Relaxed point defects in K2SnSe3 (Cmce)

Each is one defect in a periodic cell, named by the atoms that it adds and removes. Nearby atoms may have rearranged, and its site needn't be the most stable one. Unless it was free, the lattice is the bulk crystal's, which may come from another functional.

One Sn vacancy (K24Se36Sn11), relaxed in r2SCAN+rVV10:
71
Lattice="0 -8.0472 8.0688 -10.84 4.0236 -16.1377 10.84 4.0236 -16.1377" pbc="T T T"
Se -3.256 5.536 -25.734
Se 3.19 5.561 -25.737
Se -0.027 2.767 -25.557
Sn -1.867 4.103 -24.214
Sn 1.812 4.095 -24.229
Se -0.028 5.406 -22.901
Se -3.241 2.573 -22.777
Se 3.212 2.575 -22.793
Se -0.072 1.434 -21.507
K -5.171 3.909 -20.387
Sn -1.917 0.132 -20.174
Sn 1.732 0.091 -20.181
K 5.05 3.924 -20.198
K 1.688 4.202 -20.213
K -1.595 4.097 -20.036
Se -0.096 -1.204 -18.837
Se -3.315 1.618 -18.674
Se 3.081 1.583 -18.654
Se 0.292 2.825 -17.483
K -1.747 0.22 -16.159
K -5.111 -0.168 -16.121
K 1.636 0.026 -16.099
K 5.042 0.076 -16.103
K -5.594 3.88 -15.898
Se 3.404 2.562 -14.647
Se -3.714 2.003 -14.121
Se 3.215 -1.407 -13.615
Se 7.568 2.639 -13.558
Se -3.276 -1.725 -13.505
Se -0.033 1.39 -13.508
Se -7.687 2.655 -13.548
Sn -2.309 0.408 -12.551
K -5.846 0.055 -12.241
K -9.216 0.041 -12.123
Sn 1.712 -0.01 -12.115
K 5.742 -0.013 -12.105
K 9.146 0.052 -12.138
Se -0.089 -1.257 -10.865
Se -7.573 -2.599 -10.719
Se 7.58 -2.581 -10.734
Se 3.202 1.49 -10.712
Se -3.291 1.305 -10.401
Se 3.536 -2.495 -9.615
K 1.677 0.015 -8.27
K -9.149 -3.983 -8.13
Se -1.361 -3.951 -8.135
Sn 2.193 -3.964 -8.128
K 5.94 -4.005 -8.072
K 9.211 -3.994 -8.129
K -1.588 -0.146 -8.143
K 5.051 0.063 -8.101
K -5.178 0.27 -7.92
Se 0.295 -2.685 -6.858
Se -3.275 -1.517 -5.652
Se 3.082 -1.531 -5.638
Se -0.031 1.327 -5.451
K -1.762 -4.024 -4.244
Sn -1.884 -0.007 -4.166
Sn 1.79 0.012 -4.11
K 1.633 -4.056 -4.041
K 5.015 -4.027 -3.987
K -5.179 -4.26 -3.711
Se -0.05 -1.322 -2.809
Se -3.256 -2.526 -1.533
Se 3.255 -2.525 -1.464
Se -0.037 -5.33 -1.392
Sn -1.866 -4.02 -0.071
Sn 1.805 -4.02 -0.059
Se -0.032 -2.681 1.262
Se -3.236 -5.454 1.464
Se 3.139 -5.51 1.459
